Relaxed structures from a DFT study of the intrinsic stacking fault on (111) in a random zinc-blende Ga0.667In0.333As alloy

They can include metastable forms and reference structures, such as a clean host or a free molecule. Learned potentials proposed many of the starting structures, and made any amorphous part.

The alloy (As72Ga48In24), relaxed in r2SCAN:
144
Lattice="12.3366 -7.1226 0 0 14.2451 0 0 -2.3742 20.175" pbc="T T T"
Ga 4.161 -2.359 0.443
Ga 8.211 -2.357 0.438
In 12.287 -2.332 0.398
Ga 6.208 1.137 0.388
In 2.093 1.155 0.379
Ga 10.23 1.155 0.399
Ga 4.134 4.779 0.393
Ga 8.221 4.768 0.443
In 2.073 8.324 0.415
Ga 6.202 8.33 0.425
Ga 10.18 8.31 0.412
In 12.328 4.739 0.465
As 6.185 1.06 2.842
As 10.155 -5.996 2.881
As 4.096 -2.349 2.934
As 8.255 -2.339 2.931
As 10.434 1.093 2.868
As 3.963 4.824 2.854
As 8.332 4.808 2.886
As 6.144 8.49 2.893
As 12.319 -2.28 3.012
As 2.015 1.005 2.977
As 2.057 8.332 3.047
As 0.022 11.825 3.088
Ga 8.228 -4.697 3.702
In 8.305 2.328 3.721
In 6.151 6.008 3.703
Ga 4.076 9.568 3.725
In 12.282 -4.777 3.802
Ga 6.173 -1.216 3.757
Ga 10.282 -1.184 3.803
In 4.088 2.355 3.766
Ga 10.322 5.93 3.791
Ga 2 5.978 3.819
Ga 0.011 9.463 3.823
Ga 2.061 -1.27 3.856
As 8.349 -4.668 6.163
As 6.173 -1.003 6.243
As 3.992 9.609 6.177
As 2.053 -1.212 6.329
As 10.287 -1.202 6.287
As 8.378 2.325 6.34
As 12.331 2.309 6.298
As 1.915 5.839 6.291
As 10.401 5.849 6.272
As 6.163 5.96 6.295
As 12.31 -4.82 6.416
As 3.979 2.34 6.387
In 6.181 -3.501 7.056
Ga 10.325 -3.548 7.106
Ga 4.065 0.001 7.116
Ga 8.289 0.001 7.098
Ga 12.297 -0.027 7.142
In 4.017 7.173 7.121
Ga 1.974 10.68 7.1
Ga 0.019 -0.058 7.161
Ga 1.961 3.522 7.173
In 6.192 3.51 7.161
Ga 10.366 3.528 7.152
In 8.305 7.156 7.171
As 12.307 -7.192 9.641
As 10.381 -3.64 9.574
As 8.363 0.035 9.556
As 4.009 0.052 9.576
As 1.946 3.523 9.638
As 10.319 3.563 9.641
As 0.002 7.096 9.636
As 1.889 10.61 9.583
As 6.186 -3.663 9.66
As 6.291 3.685 9.743
As 4.077 7.303 9.728
As 8.251 7.167 9.802
Ga 1.967 1.169 10.418
Ga 10.342 -5.933 10.487
In 4.035 -2.426 10.469
In 8.294 -2.399 10.517
Ga 12.297 -2.376 10.462
In 6.206 1.19 10.489
Ga 10.335 1.204 10.476
Ga 12.312 4.73 10.516
In 4.067 4.814 10.501
Ga 8.337 4.787 10.475
Ga 1.985 8.325 10.506
Ga 6.163 8.315 10.573
As 1.985 1.142 12.897
As 8.395 4.707 12.919
As 10.408 -5.827 12.966
As 12.195 -2.28 12.959
As 10.292 1.177 12.997
As 2.001 8.314 13.001
As 0.029 11.867 13.035
As 4.093 -2.543 13.085
As 8.223 -2.415 13.137
As 6.277 1.074 13.102
As 4.106 4.872 13.1
As 6.081 8.357 13.053
Ga 0.006 0.02 13.821
Ga 12.325 0.025 13.82
Ga 10.33 3.53 13.808
In 8.285 7.146 13.847
Ga 6.168 -3.571 13.897
Ga 10.284 -3.537 13.892
In 4.074 -0.076 13.908
Ga 8.298 -0.064 13.88
In 1.974 3.586 13.89
In 6.246 3.576 13.885
Ga 4.048 7.189 13.874
Ga 2.038 10.63 13.871
As 8.222 -0.126 16.34
As 0.005 0.157 16.324
As 10.156 3.591 16.279
As 0.121 7.063 16.311
As 10.295 -3.571 16.391
As 6.19 -3.457 16.364
As 4.048 7.075 16.356
As 2.138 10.606 16.352
As 3.975 -0.058 16.523
As 2.065 3.56 16.527
As 6.17 3.683 16.502
As 8.336 7.093 16.472
Ga 10.301 -5.91 17.243
Ga 4.123 -2.419 17.223
Ga 8.259 -2.408 17.225
Ga 12.333 -2.375 17.186
In 10.312 1.147 17.217
In 12.316 4.784 17.152
Ga 2.095 8.286 17.189
Ga 2.021 1.216 17.262
In 6.155 1.179 17.316
Ga 4.102 4.774 17.258
Ga 8.227 4.776 17.281
In 6.166 8.33 17.269
As 12.226 -2.265 19.627
As 10.159 -5.985 19.726
As 4.242 -2.456 19.687
As 8.228 -2.405 19.725
As 2.136 1.26 19.705
As 4.234 4.729 19.728
As 2.175 8.401 19.66
As 10.167 1.121 19.833
As 8.204 4.728 19.76
As 12.19 4.822 19.759
As 6.184 1.164 19.945
As 6.181 8.315 19.889

The alloy (As72Ga48In24), relaxed in r2SCAN:
144
Lattice="12.3366 -7.1226 0 0 14.2451 0 2.0561 1.1871 20.1745" pbc="T T T"
Ga 8.206 -2.354 0.441
In 12.293 -2.34 0.401
Ga 6.211 1.139 0.382
In 2.092 1.158 0.373
Ga 10.229 1.155 0.403
Ga 4.135 4.77 0.39
In 2.068 8.318 0.411
Ga 6.206 8.334 0.43
Ga 10.171 8.31 0.412
Ga 4.162 11.883 0.444
In 12.32 4.728 0.459
Ga 8.221 4.767 0.452
As 6.185 1.058 2.835
As 3.96 4.814 2.849
As 8.25 -2.342 2.934
As 10.433 1.09 2.871
As 8.331 4.807 2.895
As 10.147 8.245 2.883
As 6.146 8.487 2.899
As 4.096 11.889 2.933
As 12.319 -2.287 3.015
As 2.01 1.006 2.973
As 2.054 8.325 3.046
As 12.355 4.695 3.082
In 8.304 2.326 3.721
In 6.143 6.004 3.702
Ga 8.229 9.549 3.716
Ga 4.074 9.56 3.726
In 12.275 -4.782 3.804
Ga 6.17 -1.215 3.752
Ga 10.281 -1.188 3.801
In 4.089 2.348 3.761
Ga 12.347 2.338 3.827
Ga 10.326 5.927 3.794
Ga 2.001 5.972 3.821
Ga 2.06 12.972 3.841
As 6.171 -0.99 6.236
As 3.996 9.603 6.179
As 8.353 9.584 6.18
As 10.287 -1.198 6.285
As 8.38 2.332 6.339
As 12.336 2.316 6.302
As 1.921 5.836 6.292
As 10.418 5.855 6.276
As 6.155 5.964 6.295
As 2.061 13.037 6.312
As 12.304 -4.817 6.419
As 3.991 2.346 6.38
In 6.178 10.76 7.047
Ga 10.326 -3.536 7.133
Ga 4.059 0.009 7.109
Ga 8.288 0.006 7.09
Ga 12.3 -0.026 7.129
In 4.013 7.172 7.147
Ga 1.985 10.687 7.093
Ga 1.966 3.511 7.159
In 6.2 3.518 7.171
Ga 10.366 3.533 7.154
In 8.307 7.146 7.155
Ga 12.38 7.07 7.166
As 8.356 0.037 9.545
As 10.388 -3.628 9.611
As 12.339 -0.028 9.618
As 4 0.056 9.569
As 1.961 3.5 9.62
As 10.314 3.563 9.644
As 12.345 7.056 9.648
As 1.906 10.622 9.574
As 6.176 10.603 9.649
As 6.296 3.68 9.758
As 8.252 7.143 9.782
As 4.072 7.294 9.761
Ga 10.349 8.285 10.434
In 8.277 -2.385 10.535
Ga 12.35 -2.373 10.451
Ga 1.995 1.177 10.499
In 6.194 1.179 10.481
Ga 10.333 1.196 10.45
Ga 12.317 4.725 10.496
In 4.061 4.791 10.51
Ga 8.336 4.775 10.519
Ga 1.964 8.343 10.497
Ga 6.183 8.33 10.523
In 4.036 11.844 10.497
As 12.446 -2.274 12.94
As 10.447 8.284 12.887
As 10.266 1.147 12.96
As 2.08 1.184 13.03
As 8.353 4.661 12.982
As 12.355 4.738 13.004
As 1.901 8.416 12.985
As 6.174 8.441 12.978
As 6.157 1.001 13.091
As 4.028 4.702 13.108
As 4.063 11.867 13.128
As 8.141 -2.324 13.157
Ga 12.304 0.029 13.845
Ga 10.346 3.486 13.804
In 8.296 7.145 13.845
Ga 12.374 7.098 13.793
In 10.351 -3.544 13.872
Ga 4.091 -0.041 13.903
Ga 8.247 0.012 13.892
In 6.19 3.478 13.9
Ga 2.017 3.568 13.869
In 4.049 7.196 13.903
Ga 2.029 10.707 13.87
Ga 6.115 10.721 13.904
As 10.263 3.42 16.28
As 12.204 7.152 16.269
As 2.161 10.626 16.346
As 4.195 -0.064 16.377
As 12.333 -0.009 16.361
As 8.259 0.115 16.36
As 2.037 3.712 16.359
As 6.105 10.615 16.378
As 10.396 -3.6 16.49
As 6.051 3.505 16.517
As 4.124 7.144 16.537
As 8.218 7.241 16.472
In 2.022 1.215 17.172
Ga 6.191 1.151 17.228
Ga 10.318 1.16 17.222
In 12.334 4.705 17.201
Ga 4.082 4.782 17.232
Ga 2.037 8.305 17.187
Ga 4.15 11.847 17.192
In 8.224 -2.35 17.256
Ga 12.344 -2.339 17.259
In 8.225 4.741 17.305
Ga 6.164 8.326 17.285
Ga 10.274 8.326 17.277
As 14.274 1.286 19.629
As 12.21 -2.418 19.738
As 6.301 1.105 19.69
As 10.287 1.159 19.723
As 4.195 4.821 19.683
As 6.297 8.285 19.746
As 4.231 11.96 19.662
As 14.24 -5.866 19.775
As 12.211 4.679 19.821
As 10.255 8.284 19.757
As 8.236 -2.367 19.881
As 8.247 4.727 19.937

The alloy (As72Ga48In24), relaxed in r2SCAN:
144
Lattice="12.3366 -7.1226 0 0 14.2451 0 -2.0561 1.1871 20.1759" pbc="T T T"
Ga 4.16 -2.359 0.446
Ga 8.209 -2.36 0.438
In 12.294 -2.332 0.402
Ga 6.205 1.141 0.381
In 2.091 1.162 0.376
Ga 10.233 1.153 0.395
Ga 4.138 4.78 0.398
Ga 8.219 4.762 0.438
In 2.074 8.334 0.424
Ga 6.202 8.335 0.425
Ga 10.18 8.309 0.408
In -0.005 11.855 0.459
As 6.186 1.056 2.834
As 4.094 -2.355 2.937
As 8.256 -2.346 2.931
As 10.439 1.085 2.866
As 3.966 4.821 2.857
As 8.335 4.803 2.88
As 10.157 8.247 2.88
As 6.146 8.487 2.894
As 2.019 1.007 2.974
As -0.013 4.837 3.016
As 2.059 8.331 3.058
As 0.028 11.817 3.08
Ga 8.227 -4.7 3.711
Ga 6.173 -1.221 3.746
In 8.308 2.324 3.707
In 6.154 6.005 3.702
Ga 4.081 9.563 3.736
Ga 10.283 -1.19 3.806
In -0.053 2.342 3.803
In 4.094 2.353 3.764
Ga 10.329 5.925 3.776
Ga 2.001 5.975 3.826
Ga 0.009 9.46 3.833
Ga 2.06 12.978 3.85
As 8.335 -4.667 6.176
As 6.168 -1.001 6.228
As 3.994 9.604 6.189
As 10.279 -1.205 6.293
As 8.376 2.33 6.323
As 1.908 5.84 6.298
As 10.414 5.85 6.255
As 6.162 5.967 6.294
As -0.014 9.439 6.31
As 2.049 13.047 6.322
As -0.027 2.308 6.417
As 3.988 2.349 6.383
Ga 10.317 -3.559 7.114
In 6.171 -3.486 7.081
Ga 4.067 0.007 7.099
Ga 8.276 0.007 7.079
Ga -0.05 7.098 7.149
In 4.012 7.163 7.137
Ga 1.977 10.693 7.084
Ga 1.969 3.519 7.175
In 6.203 3.519 7.16
Ga 10.35 3.539 7.152
In 8.321 7.141 7.153
Ga 0.017 14.199 7.168
As 8.34 0.046 9.531
As 10.376 -3.667 9.585
As 4.02 0.051 9.554
As 1.962 3.502 9.64
As 10.289 3.579 9.644
As -0.014 7.095 9.645
As 1.897 10.628 9.558
As 6.308 3.677 9.745
As 4.082 7.272 9.746
As 6.176 10.597 9.691
As -0.031 14.183 9.655
As 8.279 7.131 9.779
Ga 1.989 1.143 10.432
Ga 10.299 1.222 10.448
Ga -0.03 4.72 10.43
Ga 10.329 -5.955 10.543
In 8.308 -2.376 10.502
In 6.195 1.192 10.506
In 4.086 4.775 10.535
Ga 1.984 8.346 10.458
Ga 6.208 8.29 10.496
Ga -0.036 11.849 10.477
In 4.016 11.848 10.507
Ga 8.317 4.782 10.569
As 2.05 1.024 12.922
As -0.081 4.711 12.907
As 6.317 8.27 12.937
As 2.038 8.448 12.924
As 10.139 1.282 12.952
As -0.036 11.865 12.977
As 10.323 -5.924 13.056
As 8.342 -2.271 13.114
As 6.162 1.129 13.132
As 4.208 4.654 13.139
As 8.257 4.74 13.06
As 4.008 11.919 13.139
Ga 10.293 3.58 13.831
Ga 8.274 7.104 13.821
Ga 0.016 14.198 13.818
In 6.205 -3.552 13.902
Ga 10.302 -3.54 13.874
Ga 4.089 0.012 13.887
Ga 8.229 0.041 13.93
In 2.007 3.46 13.876
Ga 6.237 3.49 13.876
In -0.058 7.169 13.856
In 4.142 7.167 13.872
Ga 1.98 10.723 13.863
As 6.164 3.436 16.338
As 10.41 3.505 16.317
As 8.098 7.165 16.29
As 1.987 10.611 16.346
As 0.103 14.166 16.314
As 10.297 -3.408 16.362
As 8.243 0.008 16.419
As 4.124 0.118 16.357
As 6.276 -3.59 16.515
As 1.914 3.488 16.498
As 0.02 7.125 16.503
As 4.098 7.255 16.493
In 10.279 -5.914 17.151
Ga 2.063 1.142 17.23
Ga 6.195 1.16 17.233
Ga 10.294 1.191 17.193
In 8.255 4.712 17.208
Ga 0.05 11.848 17.174
In 4.093 -2.347 17.256
Ga 8.25 -2.341 17.256
In 4.088 4.742 17.291
Ga -0.02 4.783 17.256
Ga 2.039 8.33 17.278
Ga 6.16 8.336 17.294
As 10.179 1.296 19.633
As 0.124 11.966 19.649
As 8.106 -2.42 19.736
As 2.181 1.107 19.691
As 6.169 1.155 19.73
As 0.089 4.829 19.7
As 2.176 8.292 19.742
As 8.111 4.68 19.826
As 6.144 8.286 19.767
As 10.137 8.379 19.76
As 4.119 -2.365 19.882
As 4.125 4.728 19.927

The alloy (As72Ga48In24), relaxed in r2SCAN:
144
Lattice="12.3366 -7.1226 0 0 14.2451 0 2.0561 1.1871 20.1726" pbc="T T T"
Ga 4.171 -2.347 0.436
In 12.272 -2.346 0.372
Ga 6.229 1.15 0.395
In 2.099 1.158 0.372
Ga 10.239 1.15 0.41
Ga 4.143 4.777 0.417
Ga 8.22 4.768 0.43
In 2.07 8.333 0.428
Ga 6.201 8.335 0.415
Ga 10.153 8.294 0.43
Ga 8.206 -2.356 0.46
In 12.32 4.721 0.472
As 6.192 1.066 2.846
As 8.253 -2.342 2.95
As 10.44 1.088 2.878
As 3.972 4.817 2.871
As 8.332 4.809 2.875
As 10.141 8.243 2.894
As 6.145 8.489 2.887
As 4.099 11.897 2.928
As 12.315 -2.289 2.993
As 2.019 1.007 2.974
As 12.357 4.694 3.096
As 2.057 8.33 3.059
In 8.311 2.334 3.717
In 6.156 6.01 3.707
Ga 8.22 9.545 3.721
Ga 4.079 9.568 3.723
In 12.277 -4.781 3.794
Ga 6.17 -1.211 3.757
Ga 10.288 -1.191 3.809
In 4.092 2.349 3.777
Ga 12.348 2.336 3.842
Ga 10.319 5.924 3.795
Ga 1.994 5.968 3.812
Ga 2.063 12.976 3.848
As 6.166 -0.991 6.242
As 3.994 9.611 6.175
As 8.336 9.569 6.183
As 10.288 -1.207 6.294
As 8.38 2.331 6.333
As 12.331 2.309 6.318
As 1.906 5.828 6.285
As 10.4 5.849 6.276
As 6.157 5.962 6.297
As 2.056 13.039 6.321
As 12.297 -4.823 6.409
As 3.985 2.346 6.397
Ga 10.313 -3.556 7.12
Ga 4.059 0.01 7.127
Ga 8.288 0.005 7.081
In 4.003 7.171 7.112
Ga 1.982 10.688 7.097
In 6.175 10.76 7.06
Ga 12.3 -0.033 7.153
Ga 1.952 3.508 7.168
In 6.204 3.516 7.171
Ga 10.361 3.532 7.159
In 8.299 7.14 7.185
Ga 12.361 7.065 7.156
As 8.365 0.046 9.532
As 10.368 -3.655 9.593
As 4.005 0.06 9.591
As 1.94 3.499 9.632
As 10.312 3.567 9.648
As 12.319 7.05 9.636
As 1.91 10.625 9.578
As 12.349 -0.034 9.651
As 4.069 7.288 9.719
As 6.187 10.601 9.663
As 6.308 3.681 9.757
As 8.242 7.133 9.82
Ga 10.34 1.205 10.445
In 8.292 -2.37 10.52
Ga 12.302 -2.399 10.451
Ga 1.965 1.162 10.469
In 6.211 1.187 10.482
Ga 12.314 4.726 10.49
In 4.062 4.789 10.467
Ga 1.994 8.346 10.497
Ga 6.157 8.318 10.518
Ga 10.334 8.275 10.468
In 4.045 11.838 10.496
Ga 8.34 4.766 10.555
As 12.204 -2.445 12.928
As 10.334 1.175 12.941
As 10.361 8.232 12.929
As 1.95 1.112 12.966
As 4.071 4.738 13.046
As 8.38 4.666 13.022
As 12.362 4.724 12.985
As 6.045 8.411 12.956
As 2.033 8.454 12.973
As 8.237 -2.242 13.131
As 6.31 1.128 13.09
As 4.123 11.914 13.115
Ga 12.288 -4.771 13.801
Ga 10.308 -1.141 13.837
Ga 12.315 2.386 13.793
Ga 10.359 5.923 13.801
In 6.218 5.953 13.848
Ga 2.04 13.028 13.824
Ga 6.171 -1.168 13.907
In 4.117 2.298 13.901
Ga 8.336 2.316 13.859
In 1.955 5.977 13.891
In 8.248 9.491 13.858
Ga 4.07 9.562 13.886
As 12.21 -4.658 16.294
As 10.389 -1.135 16.324
As 12.334 2.245 16.275
As 10.295 6.06 16.278
As 2.151 13.008 16.294
As 6.09 -1.135 16.36
As 8.294 2.259 16.35
As 4.113 9.49 16.392
As 4.238 2.455 16.517
As 2.039 5.917 16.528
As 6.077 6.009 16.465
As 8.191 9.392 16.475
Ga 12.305 -2.366 17.239
In 8.244 -2.345 17.247
Ga 10.333 1.147 17.218
In 2.016 1.223 17.199
Ga 6.234 1.172 17.218
In 12.339 4.701 17.194
Ga 2.046 8.312 17.171
Ga 10.27 8.334 17.227
Ga 4.139 11.862 17.178
In 8.233 4.748 17.271
Ga 4.118 4.797 17.259
Ga 6.138 8.314 17.276
As 14.288 1.298 19.626
As 12.178 -2.449 19.73
As 6.327 1.127 19.69
As 10.298 1.153 19.731
As 4.211 4.833 19.712
As 6.282 8.283 19.749
As 10.246 8.283 19.729
As 4.236 11.973 19.66
As 14.23 -5.868 19.804
As 12.214 4.67 19.821
As 8.245 -2.359 19.88
As 8.244 4.73 19.918

The alloy (As72Ga48In24), relaxed in r2SCAN:
144
Lattice="12.3366 -7.1226 0 0 14.2451 0 -2.0561 1.1871 20.1726" pbc="T T T"
Ga 4.16 -2.353 0.437
In 12.294 -2.349 0.381
Ga 6.207 1.143 0.386
Ga 10.257 1.141 0.418
In 2.087 1.163 0.398
Ga 4.122 4.781 0.396
Ga 8.214 4.77 0.434
In 2.075 8.323 0.41
Ga 6.18 8.347 0.44
Ga 10.165 8.303 0.407
Ga 8.204 -2.361 0.456
In -0.001 11.844 0.478
As 6.183 1.06 2.84
As 4.096 -2.35 2.93
As 8.248 -2.35 2.947
As 10.446 1.082 2.884
As 3.956 4.822 2.856
As 8.33 4.808 2.878
As 10.146 8.242 2.881
As 6.135 8.49 2.904
As 2.017 1.015 2.992
As -0.017 4.833 2.999
As 2.056 8.329 3.046
As 0.023 11.818 3.1
Ga 8.223 -4.706 3.72
In 8.309 2.328 3.704
In 6.147 6.005 3.702
Ga 4.071 9.568 3.73
Ga 6.17 -1.214 3.757
Ga 10.286 -1.198 3.808
In -0.066 2.342 3.802
In 4.094 2.358 3.778
Ga 10.319 5.925 3.792
Ga 1.993 5.974 3.818
Ga 0.016 9.458 3.844
Ga 2.063 12.977 3.851
As 8.34 -4.678 6.184
As 6.174 -0.992 6.24
As 3.996 9.606 6.179
As 10.291 -1.214 6.294
As 8.383 2.331 6.322
As 1.909 5.832 6.288
As 10.403 5.845 6.274
As 6.162 5.963 6.296
As 0.003 9.431 6.32
As 2.057 13.041 6.321
As -0.034 2.301 6.415
As 3.989 2.348 6.399
Ga 10.316 -3.563 7.127
In 6.174 -3.484 7.058
Ga 4.064 0.006 7.116
Ga 8.297 0.01 7.079
In 4.007 7.166 7.121
Ga 1.99 10.692 7.096
Ga 1.957 3.515 7.17
In 6.209 3.518 7.169
Ga 10.363 3.525 7.156
Ga -0.039 7.088 7.153
In 8.307 7.14 7.189
Ga 0.02 14.189 7.158
As 8.371 0.056 9.53
As 10.364 -3.666 9.601
As 4.001 0.053 9.577
As 1.935 3.507 9.635
As 10.31 3.559 9.648
As 1.918 10.633 9.571
As -0.031 14.173 9.637
As 0.005 7.084 9.652
As 4.06 7.28 9.728
As 6.17 10.606 9.663
As 6.304 3.681 9.756
As 8.246 7.136 9.826
Ga 1.962 1.161 10.434
In 8.286 -2.366 10.49
In 6.204 1.182 10.464
Ga 10.347 1.203 10.475
Ga -0.048 4.72 10.462
In 4.063 4.781 10.491
Ga 8.339 4.765 10.549
Ga 6.154 8.317 10.504
Ga 10.333 8.273 10.515
Ga 1.982 8.354 10.48
Ga -0.021 11.843 10.471
In 4.041 11.849 10.531
As 1.961 1.109 12.915
As -0.145 4.673 12.941
As 6.044 8.414 12.936
As 2.018 8.474 12.949
As 10.35 1.171 12.988
As 8.383 4.663 13.009
As 10.374 8.232 12.995
As 0.041 11.839 12.957
As 8.238 -2.232 13.093
As 6.305 1.115 13.068
As 4.08 4.727 13.076
As 4.12 -2.317 13.165
In 8.226 -4.725 13.847
Ga 0.014 2.348 13.819
Ga 8.317 2.31 13.832
Ga 10.382 5.882 13.796
In 1.949 6 13.835
In 6.232 5.965 13.84
Ga -0.006 9.534 13.845
Ga 2.014 13.057 13.822
Ga 6.201 -1.167 13.928
Ga 10.286 -1.16 13.881
In 4.111 2.266 13.887
Ga 4.058 9.548 13.857
As 1.966 -1.121 16.298
As 8.237 2.24 16.308
As 0.143 2.472 16.318
As 10.403 5.883 16.273
As 4.07 9.393 16.342
As 6.26 -1.153 16.392
As 10.288 -1.2 16.387
As 0.004 9.511 16.358
As 8.1 -4.67 16.463
As 4.16 2.247 16.505
As 1.941 6.025 16.452
As 6.193 6.064 16.453
Ga 10.296 1.176 17.145
In 10.308 -5.897 17.176
Ga 8.225 -2.343 17.244
Ga 2.073 1.168 17.216
In 8.274 4.695 17.232
Ga -0.009 4.786 17.199
Ga 2.027 8.337 17.232
Ga 0.041 11.872 17.163
In 4.091 11.877 17.226
Ga 6.229 1.135 17.263
In 4.083 4.762 17.31
Ga 6.114 8.36 17.284
As 10.186 1.279 19.605
As 0.127 11.964 19.648
As 8.086 -2.427 19.734
As 2.175 1.118 19.69
As 0.091 4.812 19.664
As 2.178 8.288 19.715
As 6.19 1.155 19.762
As 6.107 8.304 19.768
As 10.136 8.37 19.787
As 4.12 -2.362 19.866
As 4.114 4.734 19.948
As 8.114 4.667 19.851

The alloy (As72Ga48In24), relaxed in r2SCAN:
144
Lattice="12.3366 -7.1226 0 0 14.2451 0 0 -2.3742 20.174" pbc="T T T"
Ga 8.213 -2.361 0.446
In 12.283 -2.367 0.398
Ga 6.209 1.148 0.384
Ga 10.244 1.144 0.419
In 2.09 1.155 0.37
Ga 4.13 4.765 0.403
Ga 8.223 4.767 0.432
In 2.064 8.321 0.408
Ga 6.202 8.329 0.433
Ga 10.169 8.29 0.415
Ga 4.16 -2.334 0.453
In 12.321 4.733 0.477
As 6.183 1.061 2.838
As 10.145 -6.009 2.884
As 4.098 -2.342 2.939
As 8.257 -2.346 2.941
As 10.443 1.086 2.885
As 3.96 4.81 2.861
As 8.331 4.806 2.875
As 6.146 8.483 2.901
As 12.318 -2.294 3.012
As 2.015 1.004 2.97
As 2.054 8.328 3.045
As 0.019 11.819 3.1
Ga 8.226 -4.702 3.716
In 8.307 2.329 3.708
In 6.149 5.999 3.704
Ga 4.075 9.567 3.718
In 12.276 -4.789 3.797
Ga 6.176 -1.212 3.759
Ga 10.286 -1.194 3.813
In 4.088 2.347 3.775
Ga 10.317 5.922 3.797
Ga 1.996 5.972 3.817
Ga 0.015 9.458 3.843
Ga 2.061 -1.268 3.854
As 8.341 -4.668 6.179
As 6.173 -0.989 6.244
As 3.99 9.615 6.17
As 2.058 -1.2 6.325
As 10.287 -1.206 6.298
As 8.384 2.338 6.326
As 1.911 5.836 6.29
As 10.4 5.85 6.277
As 6.161 5.958 6.296
As 0.001 9.433 6.32
As 12.301 -4.823 6.41
As 3.984 2.35 6.394
Ga 10.32 -3.556 7.123
In 6.172 -3.488 7.055
Ga 4.065 0.014 7.123
Ga 8.291 0.017 7.085
In 4.012 7.176 7.11
Ga 1.983 10.695 7.102
Ga 0.022 -0.057 7.156
Ga 12.297 -0.035 7.157
Ga 1.953 3.514 7.165
In 6.205 3.511 7.172
Ga 10.367 3.53 7.161
In 8.301 7.148 7.178
As 8.363 0.057 9.536
As 12.313 -7.2 9.633
As 10.373 -3.662 9.596
As 4.008 0.063 9.586
As 1.938 3.499 9.628
As 1.908 10.628 9.583
As 6.169 -3.657 9.66
As 10.319 3.561 9.653
As 0.004 7.078 9.658
As 4.075 7.288 9.716
As 6.306 3.664 9.758
As 8.245 7.141 9.812
Ga 1.96 1.158 10.447
Ga 10.339 -5.973 10.483
In 4.04 -2.395 10.501
In 8.281 -2.374 10.468
Ga 12.304 -2.409 10.472
In 6.208 1.176 10.517
Ga 10.341 1.203 10.474
Ga 12.314 4.731 10.508
In 4.065 4.789 10.452
Ga 8.339 4.772 10.518
Ga 1.99 8.339 10.473
Ga 6.162 8.311 10.538
As 1.947 1.112 12.933
As 2.03 8.453 12.935
As 10.373 -6.01 12.951
As 12.213 -2.459 12.958
As 10.335 1.175 12.982
As 4.075 4.749 13.029
As 8.376 4.683 12.969
As 6.057 8.408 12.985
As 0.027 11.868 13.013
As 4.119 -2.306 13.124
As 8.226 -2.239 13.067
As 6.303 1.119 13.135
Ga 12.317 -4.795 13.844
In 8.267 -4.722 13.85
Ga 10.281 -1.176 13.826
Ga 8.324 2.365 13.838
Ga 10.328 5.921 13.813
Ga 0.004 9.521 13.792
Ga 4.049 9.576 13.829
Ga 2.046 -1.179 13.858
Ga 6.194 -1.197 13.938
In 4.088 2.307 13.871
In 6.226 5.932 13.857
In 1.968 5.99 13.888
As 10.292 -1.308 16.302
As 2.175 -1.085 16.345
As 8.246 2.497 16.309
As 10.16 6.027 16.298
As 0.109 9.444 16.269
As 4.028 9.542 16.306
As 6.222 -1.308 16.403
As -0.001 2.355 16.365
As 8.325 -4.715 16.469
As 4.003 2.442 16.479
As 6.143 5.842 16.478
As 2.05 5.949 16.525
In 12.325 4.792 17.148
Ga 10.296 -5.93 17.232
Ga 4.138 -2.391 17.175
Ga 12.325 -2.401 17.175
In 10.303 1.15 17.209
Ga 2.036 1.225 17.214
Ga 8.218 4.78 17.236
Ga 2.087 8.332 17.207
Ga 8.282 -2.404 17.251
In 6.166 1.19 17.281
Ga 4.093 4.752 17.288
In 6.151 8.334 17.288
As 12.221 -2.301 19.63
As 10.145 -6.014 19.726
As 4.246 -2.437 19.661
As 2.142 1.256 19.677
As 8.194 4.725 19.735
As 2.18 8.42 19.682
As 8.238 -2.398 19.753
As 10.167 1.106 19.833
As 4.236 4.713 19.759
As 12.184 4.813 19.763
As 6.186 1.17 19.926
As 6.172 8.323 19.911
